Relaxed structures: amorphous SiO2/HfO2 with an oxide layer of 50% Te and 50% V

Each slab has the added oxide between SiO2 below and HfO2 above. Learned potentials melted, quenched and relaxed it. DFT then relaxed only its middle, for up to 12 steps.

A slab (Hf24O114Si24Te4V4), relaxed in r2SCAN:
170
Lattice="10.5 0 0 0 10.5 0 0 0 30" pbc="T T F"
O 9.705 2.914 5.237
O 0.666 5.363 5.155
O 2.442 7.147 5.525
O 4.953 0.424 5.596
O 10.183 0.298 5.664
O 7.594 1.298 5.675
O 0.193 8.203 5.761
O 2.316 9.972 5.762
Si 9.18 1.547 6.014
Si 10.303 4.247 5.971
O 4.221 5.457 6.003
Si 0.956 6.766 5.979
O 5.508 2.968 6.131
O 4.506 8.368 6.224
Si 0.749 9.684 6.227
Si 6.073 1.426 6.278
O 6.653 5.391 6.269
Si 3.874 9.891 6.298
O 9.153 5.271 6.429
Si 3.725 6.947 6.461
Si 5.353 4.503 6.648
O 0.578 3.699 7.292
Si 7.882 5.614 7.274
O 9.308 1.839 7.612
O 0.909 6.389 7.578
O 6.154 0.969 7.843
O 7.91 7.113 7.925
O 0.769 9.697 7.861
O 3.804 10.355 7.863
O 3.369 6.848 8.057
O 5.13 4.514 8.269
Si 10.492 2.656 8.387
O 7.689 4.542 8.495
Si 4.909 0.551 8.812
O 1.204 1.643 8.765
Si 2.011 6.292 8.763
Si 0.985 0.081 9.185
Si 6.323 4.76 9.347
O 4.381 1.926 9.499
O 2.238 4.83 9.491
Si 7.756 7.203 9.587
O 9.885 3.311 9.718
O 6.413 6.28 9.904
O 1.533 7.256 9.973
O 5.294 10.087 10.043
O 10.158 0.016 10.125
O 9.1 6.376 10.071
O 2.204 10.069 10.132
O 6.17 3.694 10.533
O 7.692 8.52 10.508
Si 4.96 2.667 10.819
Si 2.421 4.366 11.058
Si 10.063 3.291 11.326
O 3.724 3.505 11.415
O 1.145 3.538 11.587
Si 9.257 6.105 11.646
Si 1.601 7.028 11.569
Si 5.257 10.445 11.632
Si 10.011 0.317 11.717
Si 2.292 9.894 11.747
O 5.6 1.546 11.812
O 9.574 1.875 11.936
O 2.559 5.761 11.902
O 9.201 4.516 11.959
O 0.148 6.724 12.188
O 2.221 8.341 12.239
O 3.746 10.363 12.229
Si 7.73 8.697 12.274
O 1.005 0.148 12.384
O 8.064 6.951 12.366
O 6.271 9.481 12.381
O 8.965 9.795 12.359
O 5.708 6.69 13.77
O 7.697 8.52 14.096
O 6.771 4.387 14.382
Te 4.003 6.943 14.536
Te 6.819 2.592 14.586
Te 7.495 6.716 14.645
O 10.313 3.153 14.788
O 5.067 2.228 15.102
O 4.282 8.745 15.072
O 4.103 6.095 16.167
V 0.367 2.909 16.262
O 2.149 3.063 16.29
O 6.714 6.991 16.332
O 7.605 2.502 16.408
O 3.707 0.568 16.71
V 4.374 9.507 16.703
Te 8.86 0.002 16.761
Hf 3.937 2.534 16.84
O 10.253 1.309 16.876
O 5.447 3.91 17.081
O 5.973 9.503 17.249
O 10.197 4.1 17.291
O 9.933 9.096 17.265
Hf 5.605 5.913 17.633
O 3.352 8.616 17.669
V 6.989 3.219 17.934
O 7.263 4.95 18.327
O 8.229 0.059 18.581
O 6.109 2.02 18.693
O 3.76 2.633 18.895
O 8.48 2.828 19.039
O 5.352 7.404 19
O 4.226 5.114 19.147
O 1.127 10.456 19.201
Hf 10.175 3.954 19.336
O 1.501 5.139 19.261
O 1.14 7.947 19.253
O 8.18 8.026 19.278
O 1.294 2.769 19.383
Hf 6.463 9.241 19.352
Hf 9.969 9.177 19.433
O 4.621 10.23 19.377
Hf 2.777 9.376 19.57
V 2.884 4.103 19.798
O 9.779 5.59 20.439
Hf 4.764 1.492 20.538
O 6.617 0.235 20.716
Hf 1.039 1.32 20.742
Hf 8.072 1.626 20.699
Hf 1.188 6.634 20.717
O 9.718 0.272 20.766
Hf 4.789 6.474 20.784
Hf 8.057 6.685 20.789
O 6.488 5.521 20.931
O 2.884 0.444 20.954
O 3.002 8.02 21.07
O 6.388 2.71 21.212
O 9.925 2.837 21.158
O 3.115 2.982 21.186
O 2.935 5.449 21.164
O 9.976 8.022 21.195
O 6.369 8.096 21.178
O 1.183 1.686 22.836
O 4.686 1.683 22.831
O 8.185 1.687 22.83
O 1.192 6.936 22.817
O 4.686 6.935 22.828
O 8.185 6.937 22.821
O 1.192 4.211 23.02
O 4.689 4.211 23.021
O 8.189 4.214 23.019
O 1.19 9.466 23.014
O 4.691 9.462 23.027
O 8.188 9.464 23.022
Hf 2.94 3.095 23.314
Hf 6.439 3.097 23.31
Hf 9.938 3.099 23.315
Hf 2.938 8.348 23.306
Hf 6.439 8.349 23.312
Hf 9.939 8.352 23.3
Hf 1.188 0.431 24.416
Hf 4.69 0.434 24.416
Hf 8.189 0.436 24.414
Hf 1.192 5.688 24.404
Hf 4.69 5.682 24.411
Hf 8.19 5.687 24.407
O 2.938 1.728 24.79
O 6.437 1.728 24.785
O 9.932 1.731 24.792
O 2.941 4.537 24.836
O 6.44 4.536 24.834
O 9.941 4.542 24.834
O 2.933 6.98 24.781
O 6.442 6.977 24.784
O 9.94 6.982 24.771
O 2.935 9.785 24.835
O 6.442 9.786 24.842
O 9.941 9.787 24.832

A slab (Hf24O114Si24Te4V4), relaxed in r2SCAN:
170
Lattice="10.5 0 0 0 10.5 0 0 0 30" pbc="T T F"
O 6.724 8.22 5.044
O 9.567 7.525 5.066
O 1.742 6.793 5.521
O 4.538 7.1 5.565
Si 8.147 7.855 5.834
Si 0.199 6.823 6.044
Si 5.357 8.448 5.983
O 7.968 3.675 6.214
O 10.166 5.298 6.293
Si 3.17 6.574 6.294
O 4.016 9.436 6.325
O 6.979 1.038 6.506
O 5.403 3.307 6.494
O 3.407 5.007 6.545
O 8.493 9.266 6.616
O 7.877 6.436 6.678
Si 6.842 2.643 6.842
Si 8.683 5.002 6.9
O 6.141 8.973 7.34
Si 7.304 10.127 7.327
O 0.11 7.643 7.446
Si 4.506 4.257 7.461
O 3.148 7.397 7.698
Si 3.329 9.028 7.773
O 1.824 9.548 8.023
O 5.345 5.358 8.374
O 6.963 2.756 8.452
O 3.683 3.305 8.472
O 8.854 4.557 8.473
Si 0.592 8.653 8.61
O 7.638 0.006 8.854
O 9.391 1.949 9.099
O 4.172 9.455 9.089
O 10.077 9.801 9.093
Si 8.341 3.2 9.22
Si 9.038 0.414 9.566
O 0.868 7.781 9.941
Si 5.483 5.743 9.954
Si 3.477 3.649 10.051
O 2.161 4.592 10.218
O 4.739 7.143 10.227
O 7.005 5.949 10.465
Si 4.652 8.728 10.457
O 4.728 4.499 10.662
O 7.962 3.267 10.791
O 3.315 2.271 10.885
O 6.097 9.351 10.88
O 8.541 0.34 11.135
O 10.315 3.998 11.191
O 9.108 7.321 11.327
Te 6.615 0.643 11.394
Si 0.217 7.557 11.417
Si 1.239 4.66 11.551
O 3.596 8.987 11.671
Si 7.838 6.418 11.789
Si 8.945 3.73 12.017
O 0.92 6.196 11.987
O 1.522 0.948 12.283
O 0.462 8.914 12.289
Si 2.618 2.154 12.363
O 1.958 3.641 12.627
O 8.395 5.127 12.596
O 6.846 7.207 12.778
O 6.174 3.057 12.915
O 6.505 0.302 13.175
O 9.244 2.654 13.159
Si 0.931 10.209 13.174
O 3.721 1.677 13.45
V 3.373 8.5 13.371
O 2.877 7.011 13.465
O 10.238 0.361 14.051
O 4.949 8.45 14.098
O 2.146 9.595 14.1
Te 5.45 2.095 14.246
Si 6.207 7.401 14.244
Si 9.789 1.885 14.479
O 5.781 6.004 14.911
O 0.629 2.62 15.132
O 7.249 8.11 15.226
O 4.529 3.545 15.254
O 8.632 1.918 15.595
V 5.093 4.934 16.156
O 5.69 9.902 16.483
Si 7.059 8.966 16.576
O 8.351 9.894 16.656
V 0.9 2.597 16.906
O 3.844 5.645 16.863
O 0.251 1.042 17.294
O 6.211 4.316 17.346
Hf 8.696 1.113 17.416
Te 1.457 7.85 17.375
Te 4.905 0.827 17.517
O 2.46 3.017 17.457
O 10.246 3.623 17.588
O 2.756 9.15 17.663
O 6.601 1.61 17.776
O 6.88 8.098 17.898
O 10.359 8.49 18.181
O 2.015 7.145 19.033
O 4.583 2.225 19.117
O 8.524 2.274 19.19
Hf 6.486 3.603 19.23
O 4.914 10.241 19.209
O 8.47 10.193 19.389
O 1.19 2.275 19.5
O 1.282 4.768 19.485
O 8.223 4.774 19.454
Hf 2.949 3.498 19.559
O 4.747 4.71 19.55
O 4.836 7.71 19.571
Hf 10.056 3.613 19.73
Hf 6.668 8.694 19.774
Hf 3.169 8.808 19.778
O 1.21 9.858 19.794
V 10.007 8.947 19.948
O 8.527 7.794 19.991
O 6.525 2.175 20.849
Hf 8.277 1.057 20.924
Hf 1.449 6.128 20.947
O 0.165 7.73 20.926
Hf 1.262 0.986 20.992
Hf 4.813 1.068 20.951
Hf 8.164 6.046 21.008
Hf 4.784 6.178 20.959
O 3.067 2.15 21.142
O 6.529 7.293 21.248
O 9.976 2.197 21.282
O 3.034 7.391 21.266
O 3.025 4.824 21.401
O 6.529 4.821 21.401
O 10.035 5.026 21.376
O 3.22 10.133 21.364
O 6.535 10.146 21.359
O 9.92 10.142 21.427
O 1.294 0.763 23.088
O 4.805 0.764 23.085
O 8.299 0.769 23.085
O 1.302 6.012 23.08
O 4.797 6.014 23.082
O 8.298 6.017 23.08
O 1.3 3.483 23.276
O 4.798 3.485 23.273
O 8.299 3.49 23.28
O 1.297 8.735 23.277
O 4.798 8.736 23.282
O 8.297 8.74 23.276
Hf 3.049 4.601 23.563
Hf 6.548 4.603 23.563
Hf 10.05 4.601 23.563
Hf 3.048 9.849 23.568
Hf 6.548 9.855 23.57
Hf 10.047 9.855 23.569
Hf 1.298 2.016 24.671
Hf 4.799 2.017 24.667
Hf 8.298 2.017 24.672
Hf 1.297 7.263 24.666
Hf 4.797 7.264 24.669
Hf 8.297 7.267 24.665
O 3.05 0.72 25.037
O 6.552 0.722 25.045
O 10.046 0.721 25.046
O 3.048 5.968 25.038
O 6.547 5.971 25.037
O 10.05 5.971 25.034
O 3.049 3.162 25.093
O 6.546 3.165 25.092
O 10.049 3.164 25.094
O 3.045 8.411 25.096
O 6.548 8.413 25.095
O 10.046 8.412 25.093

A slab (Hf24O114Si24Te4V4), relaxed in r2SCAN:
170
Lattice="10.5 0 0 0 10.5 0 0 0 30" pbc="T T F"
O 8.241 4.316 5.166
O 5.349 4.508 5.299
O 0.232 5.026 5.285
O 10.277 2.437 5.688
O 2.716 5.594 5.699
O 0.695 7.567 5.756
Si 9.689 3.949 5.872
O 0.072 10.287 5.934
Si 6.854 4.629 5.981
O 8.18 1.117 6.128
Si 1.188 6.043 6.103
O 2.595 9.152 6.115
Si 3.985 4.705 6.224
O 5.634 1.477 6.348
Si 0.996 9.025 6.423
Si 9.772 1.103 6.486
O 3.477 3.138 6.463
O 6.851 6.189 6.491
O 5.046 8.304 6.927
Si 7.044 1.832 7.043
O 6.988 3.467 7.132
Si 4.295 1.884 7.16
Si 3.743 9.258 7.264
Si 5.669 6.847 7.43
O 3.729 0.395 7.477
O 9.613 4.097 7.499
O 4.532 5.652 7.475
O 0.929 5.877 7.714
O 0.747 9.041 8.033
O 9.845 1.242 8.137
O 7.288 1.22 8.539
O 4.702 2.615 8.545
Si 10.188 5.199 8.537
O 3.22 8.6 8.657
O 8.946 6.193 8.822
O 6.398 7.083 8.855
O 1.799 2.175 9.043
Si 1.726 9.008 9.332
Si 0.434 1.282 9.387
Si 3.338 2.614 9.615
Si 7.705 6.676 9.715
O 0.296 4.612 9.917
O 1.213 10.449 9.949
Si 8.031 1.457 10.001
O 2.954 4.084 10.163
O 9.663 1.735 10.359
O 1.456 7.941 10.49
O 7.986 8.018 10.55
O 7.515 5.322 10.574
O 7.217 2.709 10.667
O 7.71 0.114 10.796
O 3.747 1.685 10.859
Si 1.553 4.422 10.944
Si 7.361 4.047 11.527
Si 7.581 9.228 11.573
O 1.888 5.736 11.767
O 3.703 9.779 11.782
O 1.128 3.299 12.034
Si 1.5 7.271 11.97
Si 3.523 0.842 12.219
O 6.13 9.152 12.245
O 6.171 4.555 12.5
O 5.096 6.85 12.546
O 0.014 7.294 12.606
O 8.544 3.73 12.653
O 8.686 9.148 12.769
O 2.042 1.065 12.87
O 7.909 6.665 12.878
O 2.583 7.883 12.998
Si 6.41 6.054 13.111
Te 4.45 8.587 13.128
Si 1.155 2.334 13.338
Si 9.111 7.677 13.318
O 4.577 1.206 13.383
O 10.124 1.78 13.694
V 8.625 2.615 13.994
O 7.371 1.561 14.153
O 1.616 3.023 14.716
O 6.472 5.965 14.706
O 9.387 7.752 14.919
Hf 5.301 1.571 15.18
O 5.53 3.573 15.176
Te 0.523 8.828 15.41
O 8.613 3.439 15.531
O 4.308 6.664 15.668
V 5.346 5.207 15.814
O 1.519 7.314 15.784
O 5.028 10.114 15.987
O 2.188 10.181 16.057
O 3.723 1.807 16.325
O 3.666 4.572 16.538
Hf 2.336 3.186 16.576
V 7.969 2.628 17.049
Hf 2.844 6.463 17.034
V 3.591 10.011 16.953
O 6.472 1.673 17.084
O 6.216 5.337 17.242
O 10.474 9.022 17.166
O 1.314 4.936 17.283
O 9.096 1.54 17.364
O 3.472 8.431 17.517
Te 6.936 8.376 18.113
O 7.739 3.639 18.424
O 3.669 0.334 18.609
O 2.052 2.7 18.605
O 4.112 6.091 18.755
O 9.559 6.379 18.826
O 8.511 8.933 18.877
O 5.985 9.718 18.939
Hf 5.639 1.231 19.033
O 4.785 3.141 19.008
Hf 0.51 4.985 19.1
O 1.604 6.91 19.123
Hf 0.001 8.301 19.059
O 10.133 3.138 19.174
Hf 5.782 4.913 19.193
Te 0.524 1.395 19.403
O 6.714 6.993 19.446
O 1.338 9.578 19.839
O 7.086 1.707 20.184
Hf 3.235 3.064 20.395
Hf 8.441 3.071 20.475
O 1.97 4.7 20.472
Hf 3.147 6.468 20.455
Hf 3.118 10.098 20.482
O 7.179 4.768 20.637
Hf 8.447 6.471 20.554
O 1.9 1.459 20.757
O 3.973 8.302 20.845
O 4.445 1.261 20.863
O 9.77 1.433 20.895
O 4.466 4.853 20.933
O 9.714 4.887 20.944
O 9.77 7.989 20.944
O 8.502 3.047 22.598
O 3.253 3.054 22.598
O 3.251 6.549 22.597
O 8.501 6.551 22.597
O 3.25 10.047 22.596
O 8.501 10.05 22.599
O 0.532 3.048 22.794
O 5.78 3.049 22.795
O 0.53 6.544 22.794
O 5.78 6.55 22.793
O 0.528 10.047 22.794
O 5.781 10.049 22.794
Hf 4.669 1.298 23.078
Hf 9.917 1.299 23.08
Hf 4.666 4.799 23.081
Hf 9.917 4.796 23.081
Hf 4.666 8.3 23.079
Hf 9.916 8.296 23.08
Hf 2.004 3.048 24.184
Hf 7.254 3.048 24.184
Hf 2.004 6.545 24.184
Hf 7.253 6.549 24.183
Hf 2.003 10.046 24.181
Hf 7.255 10.048 24.185
O 3.301 1.3 24.549
O 0.859 1.298 24.607
O 6.108 1.298 24.609
O 8.551 1.302 24.555
O 0.857 4.796 24.61
O 3.3 4.801 24.556
O 6.107 4.8 24.608
O 8.548 4.799 24.552
O 0.86 8.296 24.604
O 3.301 8.298 24.554
O 6.109 8.301 24.607
O 8.552 8.299 24.556

A slab (Hf24O114Si24Te4V4), relaxed in r2SCAN:
170
Lattice="10.5 0 0 0 10.5 0 0 0 30" pbc="T T F"
O 6.974 1.133 5.21
O 1.548 0.157 5.435
O 4.211 0.313 5.391
O 9.504 0.503 5.401
O 8.792 3.213 5.4
Si 8.408 1.641 5.799
O 10.424 8.464 5.928
O 9.564 5.928 6.048
Si 5.689 0.572 6.061
Si 2.854 0.858 6.107
Si 0.152 10.073 6.094
O 3.076 2.492 6.182
Si 8.686 4.574 6.346
O 7.142 5.053 6.327
O 6.045 9.573 6.555
Si 9.586 7.378 6.826
O 4.683 4.481 6.944
O 8.088 7.968 6.925
O 5.433 1.809 7.098
Si 4.251 2.934 7.243
O 8.391 1.663 7.434
Si 5.97 5.375 7.391
O 5.741 6.997 7.47
Si 6.633 8.383 7.468
O 2.651 0.529 7.717
O 0.215 10.229 7.73
O 0.504 2.255 7.772
O 9.149 4.119 7.839
Si 9.465 2.589 8.236
Si 1.196 0.878 8.351
O 10.138 7.206 8.359
O 3.826 2.789 8.783
O 6.43 4.784 8.827
O 6.766 9.087 8.91
O 9.554 2.413 9.813
O 1.513 0.569 9.86
Si 10.183 7.533 9.972
O 10.323 9.163 10.245
O 7.323 0.883 10.317
Si 3.335 2.976 10.311
Si 6.632 9.899 10.298
O 1.712 3.172 10.398
Si 5.836 4.611 10.377
O 4.246 4.288 10.662
O 5.063 10.1 10.671
O 0.763 6.553 10.789
O 8.813 7.195 10.787
Si 0.204 2.75 10.921
O 6.687 3.366 10.911
Si 0.614 10.396 10.998
O 3.632 1.728 11.309
O 6.068 5.929 11.29
Si 7.092 1.952 11.536
O 10.175 4.17 11.506
O 7.348 9.156 11.541
O 0.153 1.299 11.724
Si 4.588 0.558 11.908
Si 0.498 5.478 12.02
Si 8.368 8.054 12.11
O 1.507 9.595 12.054
O 5.909 1.335 12.467
O 8.366 2.231 12.48
Si 5.943 6.527 12.794
O 4.823 7.685 12.845
O 1.751 4.795 12.864
O 9.585 8.739 12.968
O 7.451 7.13 13.113
O 3.962 10.15 13.087
O 10.17 6.272 13.18
V 0.836 8.952 13.535
O 2.359 8.083 13.797
Si 3.91 8.664 13.774
Si 8.87 2.882 13.859
O 0.007 3.047 13.946
O 8.366 4.454 13.893
O 5.632 5.442 13.957
V 1.333 4.096 14.498
O 0.798 10.234 14.474
Te 9.13 5.884 14.855
O 8.286 2.041 15.066
O 3.013 5.307 15.058
O 4.41 8.644 15.298
O 2.118 2.987 15.433
V 4.621 5.107 15.404
O 0.316 5.136 15.5
O 4.753 3.504 15.932
O 0.836 8.103 16.231
O 3.351 0.603 16.296
O 8.33 4.808 16.433
O 9.329 10.056 16.422
O 6.379 10.489 16.389
Hf 7.992 0.996 16.67
O 4.977 6.115 16.741
Hf 4.661 9.772 16.902
Te 0.614 9.869 16.969
Hf 3.398 2.415 17.052
Te 2.078 7.001 17.497
O 9.506 2.527 17.73
O 7.062 2.376 17.822
V 8.161 4.004 17.907
O 2.667 8.791 18.06
O 1.746 1.713 18.324
O 4.603 1.385 18.37
O 0.551 6.567 18.436
O 6.614 4.655 18.516
O 5.253 8.51 18.504
O 10.453 9.218 18.609
O 3.308 3.744 18.677
Hf 5.361 6.419 18.743
O 9.116 4.832 19.034
Te 0.328 2.669 19.231
O 3.313 6.614 19.262
O 7.362 10.491 19.351
O 7.121 6.939 19.522
Hf 6.371 1.674 19.591
O 10.111 1.153 20.038
Hf 3.331 1.386 20.061
Hf 3.413 8.731 20.188
Hf 6.849 8.798 20.262
O 7.742 2.907 20.417
Hf 10.403 6.38 20.392
O 2.065 10.345 20.361
O 4.69 10.376 20.357
Hf 3.235 4.599 20.463
O 5.172 5.291 20.506
Hf 0.076 9.748 20.491
Hf 7.232 4.886 20.6
O 4.89 2.545 20.843
O 1.414 5.287 20.755
O 1.346 7.989 20.839
O 8.873 8.43 20.802
O 1.959 2.691 20.856
O 5.099 7.893 20.96
O 8.762 5.77 21.35
O 3.367 4.001 22.53
O 6.878 3.999 22.533
O 10.375 4.001 22.533
O 3.371 9.248 22.525
O 6.879 9.248 22.527
O 10.374 9.249 22.526
O 3.369 1.472 22.725
O 6.875 1.471 22.722
O 10.372 1.472 22.727
O 3.373 6.721 22.725
O 6.871 6.719 22.721
O 10.37 6.72 22.726
Hf 1.621 2.588 23.017
Hf 5.122 2.585 23.009
Hf 8.623 2.589 23.014
Hf 1.621 7.835 23.007
Hf 5.123 7.835 23.01
Hf 8.622 7.837 23.008
Hf 6.874 0 24.112
Hf 3.37 5.249 24.117
Hf 10.371 5.25 24.119
Hf 6.872 5.251 24.116
Hf 3.371 10.496 24.112
Hf 10.371 10.497 24.113
O 1.621 1.143 24.543
O 5.122 1.144 24.535
O 8.621 1.146 24.541
O 1.623 3.953 24.493
O 5.119 3.954 24.481
O 8.627 3.955 24.491
O 1.62 6.396 24.54
O 5.123 6.397 24.543
O 8.618 6.398 24.54
O 1.624 9.2 24.482
O 5.123 9.203 24.48
O 8.625 9.203 24.483

A slab (Hf24O114Si24Te4V4), relaxed in r2SCAN:
170
Lattice="10.5 0 0 0 10.5 0 0 0 30" pbc="T T F"
O 3.003 5.303 5.184
O 2.218 7.992 5.218
O 0.328 6.162 5.417
O 0.389 10.054 5.454
O 3.007 0.001 5.747
O 3.948 2.685 5.738
Si 1.937 6.441 5.722
O 8.006 0.011 5.875
O 9.13 8.247 5.943
Si 4.059 4.326 6.03
O 5.602 4.932 5.964
Si 1.809 9.397 5.98
O 8.254 5.712 6.182
Si 9.46 9.825 6.238
Si 9.542 6.713 6.295
Si 3.913 1.186 6.457
O 5.473 0.71 6.613
Si 6.841 5.403 6.962
Si 6.946 0.243 7.119
O 2.064 6.485 7.348
O 3.537 4.511 7.511
O 1.465 8.93 7.543
O 9.767 10.467 7.728
O 6.519 6.773 7.785
O 10.076 6.903 7.822
O 3.166 1.264 7.902
O 7.048 4.171 8.017
O 6.835 9.361 7.989
O 7.665 1.368 8.07
Si 1.074 7.456 8.183
Si 9.141 1.09 8.744
Si 6.793 7.977 8.844
O 10.055 2.446 8.98
Si 3.45 4.204 9.056
Si 3.025 0.561 9.342
O 2.076 3.391 9.322
O 4.842 3.447 9.33
O 3.578 9.536 9.378
Si 6.392 3.838 9.464
O 1.161 7.305 9.777
O 8.088 7.761 9.815
Si 0.573 3.317 9.935
O 3.473 5.554 9.927
O 5.602 8.07 9.93
O 1.57 0.549 10.09
O 8.939 0.376 10.17
O 0.066 4.844 10.175
O 3.995 1.395 10.324
O 6.508 5.205 10.323
O 7.033 2.658 10.392
Si 4.373 8.83 10.611
Si 0.586 6.231 10.873
O 0.726 2.615 11.4
Si 3.413 6.154 11.428
Si 8.37 7.644 11.427
O 3.494 7.755 11.4
Si 1.264 1.089 11.621
O 9.827 6.919 11.626
Si 8.945 0.177 11.767
O 4.77 9.923 11.756
Si 4.212 0.949 11.853
Si 6.34 5.406 11.926
O 1.847 5.874 11.881
Si 6.844 2.463 12.01
O 8.414 9.159 12.066
O 4.727 5.597 12.246
O 7.241 6.739 12.204
O 0.003 0.299 12.276
O 7.987 1.355 12.425
O 2.676 1.023 12.479
O 5.378 1.876 12.474
O 6.885 4 12.608
Te 0.169 4.99 14.595
O 8.74 5.691 14.759
O 1.227 8.913 14.808
O 2.171 4.652 14.886
O 7.253 7.669 15.417
O 10.162 3.607 15.718
O 0.218 6.499 15.808
Te 6.528 9.382 15.924
V 8.739 6.856 16.046
O 4.731 8.929 16.166
V 0.974 8.365 16.263
V 2.996 4.334 16.385
O 1.292 1.644 16.522
O 3.677 2.71 16.531
O 6.055 1.249 16.682
O 2.46 7.296 16.69
O 9.603 8.476 16.654
O 4.295 5.357 16.763
Te 2.958 0.926 16.87
O 8.681 0.849 17.061
Hf 10.057 2.302 17.282
O 1.509 9.692 17.29
O 8.444 6.031 17.428
O 1.797 4.52 17.515
Te 4.054 7.387 17.645
O 8.228 3.287 17.677
O 7.083 9.033 17.668
V 7.097 1.824 17.81
Hf 8.828 9.666 18.547
O 2.894 0.945 18.799
O 6.113 2.831 18.941
O 10.444 3.342 18.998
O 3.197 8.601 18.97
O 7.34 0.665 19.145
O 10.332 0.716 19.081
O -0.001 8.62 19.149
Hf 8.643 4.762 19.234
O 3.445 6.054 19.219
O 10.38 5.846 19.3
O 3.34 3.492 19.415
O 6.76 5.643 19.375
Hf 1.572 9.828 19.486
Hf 1.589 4.586 19.622
Hf 5.045 4.514 19.732
O 8.296 8.402 20.157
O 8.423 3.201 20.566
Hf 10.177 1.997 20.736
Hf 10.336 7.282 20.709
O 5.203 8.313 20.674
Hf 6.752 1.803 20.808
Hf 3.35 1.974 20.788
Hf 6.804 7.203 20.772
Hf 3.431 7.421 20.809
O 1.451 3.131 21.012
O 1.637 8.451 21.006
O 1.654 0.626 21.136
O 5.004 0.728 21.18
O 5.142 3.22 21.202
O 1.604 5.931 21.185
O 8.641 5.977 21.181
O 8.592 0.758 21.324
O 4.993 5.869 21.272
O 3.324 1.833 22.889
O 6.821 1.834 22.886
O 10.323 1.836 22.886
O 3.325 7.081 22.873
O 6.828 7.085 22.872
O 10.331 7.082 22.87
O 3.328 4.552 23.072
O 6.826 4.555 23.065
O 10.327 4.554 23.07
O 3.326 9.806 23.077
O 6.825 9.808 23.081
O 10.328 9.808 23.074
Hf 1.576 0.422 23.368
Hf 5.075 0.423 23.373
Hf 8.577 0.423 23.37
Hf 1.578 5.669 23.353
Hf 5.077 5.671 23.351
Hf 8.577 5.672 23.351
Hf 3.327 3.087 24.471
Hf 6.826 3.09 24.466
Hf 10.325 3.088 24.468
Hf 3.326 8.33 24.461
Hf 6.827 8.332 24.462
Hf 10.328 8.331 24.458
O 1.572 1.789 24.843
O 5.078 1.792 24.846
O 8.574 1.794 24.842
O 1.576 7.033 24.829
O 5.08 7.038 24.824
O 8.579 7.039 24.824
O 1.577 4.231 24.886
O 5.078 4.236 24.887
O 8.573 4.237 24.885
O 1.576 9.475 24.89
O 5.073 9.479 24.895
O 8.579 9.48 24.891
